Relaxed structures from a DFT study of Mo(NtBu)2(NMe2)2 adsorbed on hydroxylated anatase TiO2(001), with 4.7 terminal OH per nm²

They can include metastable forms and reference structures, such as a clean host or a free molecule. Learned potentials proposed many of the starting structures, and made any amorphous part.

A slab (C12H54MoN4O156Ti72), relaxed in r2SCAN+rVV10 with the first 126 atoms held:
299
Lattice="16.0162 0 0 0 16.0162 0 0 0 36" pbc="T T F"
H 9.958 5.551 5
H 1.95 13.559 5
H 14.754 0.463 5.51
H 6.746 8.471 5.51
H 10.25 1.409 5.616
H 2.242 9.417 5.616
O 10.219 4.954 5.709
H 6.497 6.484 5.725
O 2.211 12.962 5.709
H 14.505 14.492 5.725
H 12.298 1.502 5.768
O 13.131 2.053 5.821
H 9.249 3.735 5.76
O 5.84 5.739 5.788
O 7.384 7.803 5.818
H 4.29 9.51 5.768
O 5.123 10.061 5.821
H 1.241 11.743 5.76
O 13.848 13.747 5.788
O 15.392 15.811 5.818
O 10.915 0.749 5.883
O 8.667 2.93 5.881
O 2.907 8.757 5.883
O 0.658 10.938 5.881
O 6.492 1.167 6.598
O 1.571 1.506 6.622
O 3.839 3.863 6.621
O 14.852 4.218 6.598
O 1.2 6.479 6.627
O 14.5 9.176 6.598
O 9.579 9.515 6.622
O 11.848 11.871 6.621
O 6.844 12.226 6.598
O 9.208 14.487 6.627
O 12.167 6.858 6.658
O 4.159 14.866 6.658
Ti 13.693 2.987 7.22
Ti 5.073 5.052 7.205
Ti 11.011 5.653 7.233
Ti 5.685 10.995 7.22
Ti 13.081 13.06 7.205
Ti 3.003 13.661 7.233
Ti 0.365 0.361 7.269
Ti 7.715 2.343 7.252
Ti 2.356 7.69 7.28
Ti 8.373 8.369 7.269
Ti 15.723 10.351 7.252
Ti 10.364 15.698 7.28
Ti 5.368 0.027 7.417
Ti 2.706 2.705 7.414
Ti 0.011 5.345 7.405
Ti 13.376 8.035 7.417
Ti 10.714 10.713 7.414
Ti 8.019 13.353 7.405
O 12.133 4.129 7.643
O 9.47 6.822 7.65
O 4.125 12.137 7.643
O 1.462 14.83 7.65
O 6.531 3.824 7.693
O 3.888 6.589 7.657
O 14.539 11.832 7.693
O 11.896 14.597 7.657
O 9.057 1.023 7.778
O 4.028 1.355 7.785
O 14.994 1.624 7.752
O 1.326 3.99 7.78
O 14.694 6.686 7.775
O 1.049 9.031 7.778
O 12.036 9.363 7.785
O 6.986 9.632 7.752
O 9.335 11.998 7.78
O 6.686 14.694 7.775
O 0.06 0.046 9.237
O 10.711 0.019 9.233
O 8.052 2.701 9.218
O 13.377 2.707 9.204
O 5.367 5.364 9.187
O 10.733 5.395 9.197
O 2.703 8.027 9.233
O 8.069 8.054 9.237
O 0.044 10.709 9.218
O 5.369 10.715 9.204
O 2.725 13.403 9.197
O 13.375 13.373 9.187
O 5.392 0.047 9.333
O 2.711 2.708 9.337
O 0.035 5.372 9.328
O 13.4 8.055 9.333
O 10.719 10.716 9.337
O 8.043 13.38 9.328
Ti 6.707 4.029 9.633
Ti 12.032 4.013 9.639
Ti 4.057 6.707 9.639
Ti 9.362 6.693 9.65
Ti 4.024 12.021 9.639
Ti 14.715 12.037 9.633
Ti 1.354 14.701 9.65
Ti 12.065 14.715 9.639
Ti 4.034 1.363 9.728
Ti 9.363 1.35 9.663
Ti 14.718 1.375 9.658
Ti 1.37 4.038 9.727
Ti 14.708 6.693 9.728
Ti 1.355 9.358 9.663
Ti 6.71 9.383 9.658
Ti 12.042 9.371 9.728
Ti 9.378 12.046 9.727
Ti 6.7 14.701 9.728
O 2.705 0.021 10.096
O 8.034 0.018 10.125
O 13.389 0.027 10.058
O 0.03 2.708 10.119
O 5.373 2.7 10.103
O 10.705 2.7 10.059
O 2.707 5.369 10.093
O 8.041 5.367 10.06
O 13.372 5.361 10.093
O 0.026 8.026 10.125
O 5.381 8.035 10.058
O 10.713 8.029 10.096
O 2.697 10.708 10.059
O 8.038 10.716 10.119
O 13.381 10.708 10.103
O 0.033 13.375 10.06
O 5.364 13.369 10.093
O 10.715 13.377 10.093
O 14.717 1.363 11.631
O 12.047 4.009 11.635
O 9.371 6.699 11.628
O 4.034 12.038 11.607
O 1.359 14.695 11.64
O 4.031 1.373 11.694
O 9.368 1.371 11.689
O 1.377 4.017 11.67
O 6.728 4.024 11.673
O 4.026 6.713 11.654
O 14.708 6.693 11.697
O 6.705 9.348 11.662
O 1.373 9.382 11.693
O 12.03 9.38 11.692
O 9.403 12.028 11.708
O 14.731 12.033 11.672
O 6.683 14.695 11.676
O 12.062 14.735 11.659
Ti 2.701 0.003 12.032
Ti 0.032 2.684 12.04
Ti 13.364 5.352 12.029
Ti 5.38 13.335 12.04
Ti 8.024 0.044 12.097
Ti 13.396 0.035 12.086
Ti 5.382 2.732 12.12
Ti 10.714 2.667 12.091
Ti 2.709 5.371 12.095
Ti 8.049 5.356 12.072
Ti 5.339 8.036 12.078
Ti 0.05 8.06 12.121
Ti 10.653 8.07 12.051
Ti 8.088 10.641 12.076
Ti 2.708 10.723 12.078
Ti 13.387 10.716 12.124
Ti 0.013 13.353 12.085
Ti 10.748 13.402 12.095
O 1.363 1.349 12.428
O 14.713 4.021 12.428
O 12.03 6.718 12.433
O 6.707 11.997 12.446
O 4.041 14.685 12.426
O 12.057 1.367 12.537
O 9.434 4.051 12.492
O 1.366 6.697 12.529
O 6.691 6.698 12.476
O 9.374 9.339 12.493
O 4.057 9.397 12.51
O 1.375 12.075 12.525
O 12.078 12.09 12.518
O 9.351 14.706 12.48
O 14.741 14.709 12.531
O 6.685 1.381 12.551
O 4.066 4.064 12.561
O 14.724 9.36 12.555
O 2.699 0.004 13.967
O 13.665 0.288 13.991
O 0.01 2.665 13.999
O 2.383 5.06 13.988
O 13.351 5.333 13.966
O 8.208 5.495 13.989
O 13.213 10.549 14.044
O 8.017 10.636 14.027
O 2.973 10.998 13.97
O 5.351 13.323 13.998
O 7.774 15.792 13.992
O 5.241 2.589 14.12
O 10.777 2.762 14.097
O 15.972 7.911 14.112
O 5.296 7.991 14.097
O 10.664 8.01 14.072
O 0.097 13.433 14.135
O 10.694 13.435 14.079
Ti 1.369 1.339 14.347
Ti 14.699 4.006 14.346
Ti 12.056 6.698 14.311
Ti 6.719 11.975 14.341
Ti 4.044 14.685 14.341
Ti 9.684 4.326 14.449
Ti 6.859 6.904 14.42
Ti 9.076 14.421 14.424
Ti 6.377 1.047 14.513
Ti 12.362 1.646 14.517
Ti 3.688 3.716 14.533
Ti 1.034 6.359 14.484
Ti 14.42 9.081 14.538
Ti 4.294 9.663 14.498
Ti 11.795 11.83 14.51
Ti 1.679 12.353 14.491
Ti 15.029 15.012 14.498
Ti 9.372 9.316 14.604
O 7.949 8.154 14.923
O 10.48 10.742 14.932
O 7.936 13.184 15.005
O 0.231 0.141 15.13
O 2.529 2.474 15.149
O 13.506 2.885 15.147
O 15.826 5.207 15.121
O 10.896 5.445 15.062
O 13.233 7.825 15.09
O 5.541 10.79 15.119
O 2.831 13.565 15.13
O 5.177 15.864 15.135
O 11.799 0.714 15.926
O 7.32 1.625 15.918
O 4.193 4.673 15.948
O 6.453 5.823 15.893
O 2.102 6.888 15.893
O 3.281 9.169 15.892
O 1.181 11.28 15.896
O 13.986 14.499 15.918
O 9.569 15.48 15.879
H 10.949 0.181 15.971
H 7.842 2.467 15.993
O 8.769 3.786 16.014
H 5.077 5.149 16.019
H 2.788 8.299 15.964
O 15.065 9.819 15.995
H 8.905 0.15 16.073
H 7.112 5.131 16.068
H 2.785 6.228 16.124
H 15.817 10.464 16.068
H 1.836 10.579 16.09
O 12.461 12.382 16.062
H 13.136 13.098 16.152
H 13.305 15.157 16.15
H 11.783 8.923 16.497
H 10.174 6.896 16.66
H 9.315 3.718 16.806
N 9.673 8.959 16.81
H 8.462 7.219 16.984
H 6.685 13.445 17.136
C 9.477 7.541 17.201
H 4.866 7.76 17.249
C 11.057 9.334 17.203
H 11.188 10.415 17.216
H 9.046 13.661 17.294
H 5.892 11.898 17.537
N 7.98 11.905 17.728
H 10.053 12.319 17.828
C 6.694 12.58 17.809
C 9.091 12.813 17.98
Mo 8.356 10.039 18.112
H 4.253 10.074 18.127
H 5.932 6.715 18.194
H 11.276 8.942 18.199
N 6.781 9.292 18.233
H 9.668 7.418 18.274
C 5.167 7.487 18.26
H 4.3 7.081 18.785
H 6.516 12.954 18.826
C 5.697 8.714 19.003
H 9.052 13.201 19.008
C 4.597 9.777 19.119
N 9.204 10.025 19.636
H 4.969 10.655 19.649
H 3.747 9.369 19.67
H 6.995 7.572 20.306
H 11.802 10.108 20.266
C 6.192 8.307 20.39
H 11.105 11.729 20.377
H 6.572 9.174 20.931
C 11.149 10.751 20.857
H 5.374 7.866 20.964
H 10.437 8.094 21.018
C 9.743 10.146 20.966
H 8.786 12.059 21.313
C 9.816 8.761 21.618
H 8.822 8.325 21.708
C 8.846 11.078 21.787
H 7.838 10.673 21.871
H 11.586 10.868 21.851
H 10.256 8.837 22.614
H 9.256 11.202 22.792

A slab (C12H54MoN4O156Ti72), relaxed in r2SCAN+rVV10 with the first 126 atoms held:
299
Lattice="16.0162 0 0 0 16.0162 0 0 0 36" pbc="T T F"
H 9.958 5.551 5
H 1.95 13.559 5
H 14.754 0.463 5.51
H 6.746 8.471 5.51
H 10.25 1.409 5.616
H 2.242 9.417 5.616
O 10.219 4.954 5.709
H 6.497 6.484 5.725
O 2.211 12.962 5.709
H 14.505 14.492 5.725
H 12.298 1.502 5.768
O 13.131 2.053 5.821
H 9.249 3.735 5.76
O 5.84 5.739 5.788
O 7.384 7.803 5.818
H 4.29 9.51 5.768
O 5.123 10.061 5.821
H 1.241 11.743 5.76
O 13.848 13.747 5.788
O 15.392 15.811 5.818
O 10.915 0.749 5.883
O 8.667 2.93 5.881
O 2.907 8.757 5.883
O 0.658 10.938 5.881
O 6.492 1.167 6.598
O 1.571 1.506 6.622
O 3.839 3.863 6.621
O 14.852 4.218 6.598
O 1.2 6.479 6.627
O 14.5 9.176 6.598
O 9.579 9.515 6.622
O 11.848 11.871 6.621
O 6.844 12.226 6.598
O 9.208 14.487 6.627
O 12.167 6.858 6.658
O 4.159 14.866 6.658
Ti 13.693 2.987 7.22
Ti 5.073 5.052 7.205
Ti 11.011 5.653 7.233
Ti 5.685 10.995 7.22
Ti 13.081 13.06 7.205
Ti 3.003 13.661 7.233
Ti 0.365 0.361 7.269
Ti 7.715 2.343 7.252
Ti 2.356 7.69 7.28
Ti 8.373 8.369 7.269
Ti 15.723 10.351 7.252
Ti 10.364 15.698 7.28
Ti 5.368 0.027 7.417
Ti 2.706 2.705 7.414
Ti 0.011 5.345 7.405
Ti 13.376 8.035 7.417
Ti 10.714 10.713 7.414
Ti 8.019 13.353 7.405
O 12.133 4.129 7.643
O 9.47 6.822 7.65
O 4.125 12.137 7.643
O 1.462 14.83 7.65
O 6.531 3.824 7.693
O 3.888 6.589 7.657
O 14.539 11.832 7.693
O 11.896 14.597 7.657
O 9.057 1.023 7.778
O 4.028 1.355 7.785
O 14.994 1.624 7.752
O 1.326 3.99 7.78
O 14.694 6.686 7.775
O 1.049 9.031 7.778
O 12.036 9.363 7.785
O 6.986 9.632 7.752
O 9.335 11.998 7.78
O 6.686 14.694 7.775
O 0.06 0.046 9.237
O 10.711 0.019 9.233
O 8.052 2.701 9.218
O 13.377 2.707 9.204
O 5.367 5.364 9.187
O 10.733 5.395 9.197
O 2.703 8.027 9.233
O 8.069 8.054 9.237
O 0.044 10.709 9.218
O 5.369 10.715 9.204
O 2.725 13.403 9.197
O 13.375 13.373 9.187
O 5.392 0.047 9.333
O 2.711 2.708 9.337
O 0.035 5.372 9.328
O 13.4 8.055 9.333
O 10.719 10.716 9.337
O 8.043 13.38 9.328
Ti 6.707 4.029 9.633
Ti 12.032 4.013 9.639
Ti 4.057 6.707 9.639
Ti 9.362 6.693 9.65
Ti 4.024 12.021 9.639
Ti 14.715 12.037 9.633
Ti 1.354 14.701 9.65
Ti 12.065 14.715 9.639
Ti 4.034 1.363 9.728
Ti 9.363 1.35 9.663
Ti 14.718 1.375 9.658
Ti 1.37 4.038 9.727
Ti 14.708 6.693 9.728
Ti 1.355 9.358 9.663
Ti 6.71 9.383 9.658
Ti 12.042 9.371 9.728
Ti 9.378 12.046 9.727
Ti 6.7 14.701 9.728
O 2.705 0.021 10.096
O 8.034 0.018 10.125
O 13.389 0.027 10.058
O 0.03 2.708 10.119
O 5.373 2.7 10.103
O 10.705 2.7 10.059
O 2.707 5.369 10.093
O 8.041 5.367 10.06
O 13.372 5.361 10.093
O 0.026 8.026 10.125
O 5.381 8.035 10.058
O 10.713 8.029 10.096
O 2.697 10.708 10.059
O 8.038 10.716 10.119
O 13.381 10.708 10.103
O 0.033 13.375 10.06
O 5.364 13.369 10.093
O 10.715 13.377 10.093
O 12.06 4.012 11.603
O 9.361 6.694 11.637
O 4.041 12.028 11.61
O 1.356 14.707 11.635
O 4.042 1.358 11.685
O 9.385 1.366 11.693
O 14.705 1.356 11.659
O 1.364 4.03 11.667
O 6.726 4.019 11.679
O 4.04 6.709 11.675
O 14.704 6.699 11.699
O 1.359 9.389 11.692
O 6.699 9.362 11.653
O 12.041 9.374 11.689
O 9.38 12.028 11.67
O 14.719 12.047 11.682
O 6.704 14.7 11.698
O 12.067 14.701 11.672
Ti 2.694 0.015 12.026
Ti 0.022 2.688 12.038
Ti 13.37 5.355 12.029
Ti 10.689 8.025 12.031
Ti 8.033 10.681 12.042
Ti 5.366 13.358 12.028
Ti 13.365 0.018 12.101
Ti 8.062 0.051 12.123
Ti 5.393 2.711 12.121
Ti 10.722 2.709 12.077
Ti 2.715 5.375 12.09
Ti 8.017 5.366 12.106
Ti 5.379 8.016 12.119
Ti 0.044 8.067 12.124
Ti 2.725 10.699 12.081
Ti 13.387 10.721 12.131
Ti 0.027 13.356 12.092
Ti 10.72 13.369 12.096
O 1.377 1.371 12.428
O 14.708 4.021 12.436
O 12.03 6.683 12.419
O 9.356 9.35 12.434
O 6.697 12.025 12.431
O 4.029 14.698 12.418
O 12.059 1.347 12.543
O 4.055 4.048 12.533
O 9.402 4.042 12.502
O 1.358 6.707 12.527
O 6.698 6.679 12.542
O 4.029 9.371 12.529
O 1.388 12.075 12.508
O 12.057 12.053 12.549
O 9.377 14.711 12.531
O 14.752 14.74 12.55
O 6.713 1.352 12.575
O 14.711 9.368 12.582
O 2.698 0.02 13.975
O 0.034 2.691 13.995
O 11.024 3.008 13.968
O 2.397 5.077 13.982
O 13.336 5.321 13.979
O 10.711 8.029 13.974
O 8.039 10.702 13.995
O 2.962 10.987 13.992
O 10.4 13.078 13.99
O 5.337 13.343 13.976
O 13.473 0.108 14.115
O 5.191 2.535 14.066
O 8.214 5.474 14.076
O 15.962 7.912 14.121
O 5.521 8.214 14.061
O 13.195 10.552 14.083
O 0.165 13.479 14.092
O 7.955 15.915 14.12
Ti 1.376 1.365 14.343
Ti 12.05 6.706 14.337
Ti 6.699 12.029 14.349
Ti 4.049 14.716 14.337
Ti 14.699 4.017 14.353
Ti 9.359 9.348 14.372
Ti 12.343 1.682 14.514
Ti 3.702 3.714 14.496
Ti 9.725 4.364 14.46
Ti 1.037 6.37 14.474
Ti 4.35 9.7 14.507
Ti 11.689 11.709 14.527
Ti 1.709 12.379 14.464
Ti 9.048 14.374 14.484
Ti 15.007 15.019 14.501
Ti 6.404 1.069 14.552
Ti 6.996 6.985 14.579
Ti 14.406 9.079 14.562
O 0.195 0.162 15.095
O 15.837 5.215 15.124
O 10.866 5.568 15.14
O 13.224 7.836 15.133
O 7.828 13.224 15.133
O 2.855 13.579 15.132
O 5.211 15.857 15.131
O 2.528 2.492 15.16
O 13.579 2.828 15.159
O 8.23 8.206 15.193
O 10.522 10.494 15.179
O 5.557 10.873 15.165
H 5.118 5.319 15.847
O 11.349 1.149 15.896
O 9.208 3.306 15.889
O 4.319 4.669 15.857
O 6.252 6.242 15.918
O 2.127 6.908 15.875
O 3.452 9.117 15.936
O 1.12 11.391 15.916
O 12.249 12.659 15.924
O 10.115 14.914 15.893
H 10.841 0.287 15.961
O 7.084 1.836 15.991
H 7.863 2.457 15.998
H 2.897 8.285 15.97
O 15.074 9.826 16.011
H 15.811 10.492 16.043
H 13.055 13.247 15.991
O 14.325 14.17 16.009
H 9.873 2.615 16.082
H 2.821 6.247 16.054
H 10.788 14.247 16.129
H 1.785 10.74 16.198
H 14.963 13.709 16.566
H 10.234 7.642 16.707
H 7.413 8.981 17.323
H 11.777 8.158 17.423
H 5.769 9.63 17.365
H 6.42 5.661 17.47
C 10.701 8.079 17.59
H 10.521 5.334 17.7
H 10.302 9.084 17.734
H 6.638 3.308 17.949
C 6.667 9.449 17.962
H 8.163 4.199 18.137
H 4.534 4.425 18.288
H 7.043 10.417 18.316
C 7.161 4.064 18.541
N 6.428 5.347 18.472
H 12.043 5.829 18.45
C 10.96 5.786 18.591
H 4.492 6.134 18.758
C 10.408 7.198 18.807
C 5.018 5.189 18.899
N 8.974 7.106 18.96
N 6.331 8.587 19.089
H 4.385 9.315 19.334
H 10.745 5.154 19.455
Mo 7.33 6.986 19.511
H 7.223 3.738 19.58
H 12.087 7.94 19.941
C 5.294 9.166 19.928
H 4.99 4.91 19.952
C 11.009 7.824 20.067
H 10.574 8.809 20.248
H 5.609 10.145 20.309
H 5.068 8.512 20.768
H 10.826 7.193 20.938
N 7.174 6.603 21.213
H 9.551 5.513 21.818
H 8.294 4.283 22.017
C 8.722 5.19 22.449
C 7.662 6.291 22.537
H 9.101 7.911 22.537
H 6.027 4.923 22.937
C 8.264 7.564 23.142
H 7.514 8.356 23.183
H 9.108 4.95 23.442
C 6.473 5.816 23.378
H 5.71 6.593 23.434
H 8.619 7.368 24.156
H 6.8 5.574 24.392

The free adsorbate (C12H30MoN4), relaxed in r2SCAN+rVV10:
47
C12H30MoN4
Mo -0.182 0.185 -0.755
C 0.089 1.521 2.775
C -1.204 1.419 1.959
C -1.906 2.782 1.922
C -2.134 0.366 2.573
N -0.893 1.032 0.609
H 0.765 2.247 2.32
H 0.593 0.554 2.803
H -0.125 1.834 3.799
H -2.818 2.722 1.325
H -2.171 3.105 2.931
H -1.251 3.533 1.477
H -1.642 -0.607 2.588
H -3.047 0.279 1.983
H -2.403 0.641 3.595
C 0.968 -2.555 1.584
C 1.771 -2.001 0.403
C 3.002 -1.242 0.909
C 2.204 -3.149 -0.518
N 0.95 -1.097 -0.357
H 0.659 -1.741 2.242
H 0.073 -3.065 1.226
H 1.569 -3.262 2.161
H 3.565 -0.832 0.07
H 2.696 -0.416 1.553
H 3.656 -1.908 1.478
H 1.33 -3.687 -0.888
H 2.842 -3.853 0.021
H 2.757 -2.76 -1.373
C -1.524 -1.835 -2.564
N -1.662 -0.64 -1.759
C -3.012 -0.12 -1.785
H -1.752 -1.632 -3.62
H -0.51 -2.224 -2.502
H -2.219 -2.618 -2.225
H -3.1 0.753 -1.141
H -3.73 -0.88 -1.442
H -3.308 0.171 -2.803
C 0.448 2.921 -1.877
N 0.803 1.518 -1.817
C 1.96 1.216 -2.633
H 1.291 3.552 -1.558
H -0.403 3.129 -1.23
H 0.184 3.221 -2.901
H 2.231 0.166 -2.539
H 2.822 1.827 -2.329
H 1.765 1.429 -3.694
